Relaxed surfaces of MgTeS3 (P63)

Miller indices refer to the conventional cell with roughly a = 6.7 Å, c = 6.4 Å. A slab's termination, or an adsorbate's site, needn't be the most stable one. Unless it was free, the lattice is the bulk crystal's, which may come from another functional.

A (10-12) slab (8 Mg, 24 S and 8 Te atoms), relaxed in r2SCAN+rVV10 with the first 17 atoms held:
40
Lattice="6.4346 0 0 0 13.0133 0 0 0 25.7874" pbc="T T F"
S 4.176 2.126 10.914
S 5.409 8.666 10.894
Te 3.217 12.967 11.14
Mg 3.217 4.507 11.498
Mg 0 11.014 11.498
S 1.026 0.297 12.016
S 2.259 6.837 11.996
S 5.202 5.315 12.914
S 4.45 11.889 12.874
Te 0 3.279 13.058
S 2.191 3.894 13.771
S 0.959 10.367 13.791
Te 0 8.194 14.016
Mg 3.217 6.242 14.375
Mg 0 12.748 14.375
S 5.476 2.065 14.873
S 4.243 8.538 14.893
Te 0.098 12.972 7.24
S 5.414 2.018 7.261
S 2.319 0.42 7.796
S 0.92 7.153 7.8
Te 0.113 4.915 8.055
Mg 3.354 2.57 8.638
Mg 0.112 9.194 8.834
S 4.319 4.993 8.9
S 5.566 11.5 8.941
S 1.37 3.783 9.755
S 2.072 10.084 10.011
Te 3.226 8.002 10.18
S 1.171 7.052 15.712
S 1.898 0.437 16.008
Te 3.232 11.454 16.13
S 5.422 12.237 16.657
S 4.046 5.717 16.754
Te 3.151 3.415 17.03
Mg 3.069 7.995 17.064
Mg 6.301 1.692 17.303
S 1.083 3.697 18.043
S 2.642 10.196 18.037
S 4.429 2.465 18.722
